Relaxed structures: I4/mmm In(110) on Pm-3n W(100)

5 cells of In(110) on 2 of W(100), with [1-13] along [011]; the film is strained by −3.7% and −4.6% in the plane and +8.7% along its normal. The learned potential PET-MAD placed the film on the substrate, for up to three pairs of terminations. DFT then relaxed up to 6 Å on each side of the interface, with the rest of the substrate held and the rest of the film rigid, and the same atoms of each slab alone.

The interface (In25W40), relaxed in r2SCAN+rVV10:
65
Lattice="5.037 5.037 0 -5.037 5.037 0 0 0 38.4" pbc="T T F"
W -2.518 2.518 7.683
W -2.518 7.556 7.683
W -3.766 5.031 7.807
W -1.25 5.04 7.804
W 1.271 5.031 7.807
W 3.787 5.04 7.804
W 0 2.517 8.667
W 0 7.554 8.667
W -2.516 3.767 10.134
W 2.521 3.767 10.134
W -5.035 5.037 10.141
W 0.002 5.037 10.141
W -2.519 6.304 10.135
W 2.518 6.304 10.135
W 0.001 2.518 11.308
W 0.001 7.555 11.308
W -2.519 2.519 12.61
W 2.519 2.519 12.61
W -3.778 5.037 12.61
W -1.259 5.037 12.61
W 1.259 5.037 12.61
W 3.778 5.037 12.61
W -0.004 2.519 13.846
W -0.005 7.556 13.845
W -2.528 3.77 15.11
W 2.509 3.775 15.146
W 0.008 5.038 15.107
W 5.013 5.037 15.115
W -2.525 6.304 15.115
W 2.512 6.302 15.146
W -0.013 2.518 16.392
W -0.014 7.557 16.395
W -3.781 5.038 17.529
W -1.278 5.04 17.52
W 1.249 5.032 17.616
W 3.763 5.039 17.635
W -2.54 2.55 17.66
W -2.538 7.525 17.671
W -0.039 2.538 18.858
W -0.039 7.518 18.866
In 2.454 3.59 20.243
In 2.481 6.482 20.238
In -4.435 5.03 20.286
In -1.159 4.994 20.309
In -0.042 2.563 21.841
In -0.029 7.439 21.811
In -2.581 6.299 23.076
In 4.157 4.869 23.307
In -2.57 3.127 23.442
In 0.98 4.988 23.368
In 2.154 3.305 25.91
In -0.868 4.313 25.91
In -3.89 5.32 25.91
In 3.162 6.328 25.91
In 0.14 7.335 25.91
In 0.137 2.29 28.407
In -2.885 3.298 28.407
In 4.167 4.305 28.407
In 1.144 5.312 28.407
In -1.878 6.32 28.407
In 2.151 3.3 30.897
In -0.871 4.308 30.897
In -3.893 5.315 30.897
In 3.159 6.322 30.897
In 0.137 7.33 30.897

The strained slab of I4/mmm In(110) alone (In25), relaxed in r2SCAN+rVV10:
25
Lattice="5.037 5.037 0 -5.037 5.037 0 0 0 23.04" pbc="T T F"
In 1.951 3.255 6.386
In -1.071 4.263 6.386
In -4.091 5.27 6.378
In 2.961 6.277 6.38
In -0.063 7.283 6.386
In -0.064 2.253 8.918
In -3.085 3.262 8.917
In 3.968 4.269 8.914
In 0.946 5.276 8.921
In -2.078 6.284 8.921
In 1.962 3.344 11.516
In -1.06 4.351 11.516
In -4.082 5.359 11.516
In 2.97 6.366 11.516
In -0.053 7.374 11.516
In -0.055 2.329 14.014
In -3.078 3.336 14.014
In 3.974 4.344 14.014
In 0.952 5.351 14.014
In -2.07 6.359 14.014
In 1.959 3.339 16.503
In -1.063 4.346 16.503
In -4.085 5.354 16.503
In 2.967 6.361 16.503
In -0.056 7.369 16.503

The interface (In25W40), relaxed in r2SCAN+rVV10:
65
Lattice="5.037 5.037 0 -5.037 5.037 0 0 0 38.4" pbc="T T F"
W -0.005 2.516 7.418
W -0.005 7.553 7.418
W -5.035 5.037 8.381
W 0.002 5.037 8.381
W -2.515 3.786 8.621
W 2.522 3.786 8.621
W -2.516 6.285 8.621
W 2.521 6.285 8.621
W 0 2.517 9.797
W 0 7.554 9.797
W -3.785 5.037 11.046
W -1.247 5.035 11.047
W 1.252 5.037 11.046
W 3.79 5.035 11.047
W -2.518 2.519 11.068
W 2.519 2.519 11.068
W 0.001 2.517 12.333
W 0.001 7.554 12.333
W 0 0 13.573
W -2.518 3.778 13.573
W 2.519 3.778 13.573
W 0 5.037 13.573
W -2.518 6.296 13.573
W 2.519 6.296 13.573
W 0.004 2.521 14.868
W -0.004 7.561 14.915
W -2.524 2.537 16.04
W 2.525 2.535 16.042
W -3.787 5.041 16.061
W -1.239 5.046 16.072
W 3.794 5.046 16.076
W 1.248 5.052 16.058
W 0.005 2.532 17.43
W -0.006 7.581 17.564
W -2.48 3.757 18.449
W -2.586 6.273 18.384
W 2.575 6.268 18.373
W 2.489 3.753 18.462
W -0.01 5.102 18.576
W -0.003 10.017 18.674
In -0.12 2.667 20.219
In 1.325 7.309 20.642
In -1.428 7.197 20.773
In 3.226 5.055 21.113
In -3.487 5.168 21.113
In 0.123 3.427 22.984
In 1.018 6.168 23.459
In -2.725 3.884 23.664
In -2.058 7.535 23.713
In -0.482 0.51 23.827
In 1.448 1.554 26.3
In -1.574 2.561 26.3
In 2.455 4.576 26.3
In -0.567 5.583 26.3
In 0.44 8.605 26.3
In 0.438 3.561 28.798
In -2.585 4.568 28.798
In 4.467 5.575 28.798
In 1.445 6.583 28.798
In -1.577 7.59 28.798
In 1.445 1.548 31.288
In -1.577 2.556 31.288
In 2.452 4.571 31.288
In -0.57 5.578 31.288
In 0.437 8.6 31.288
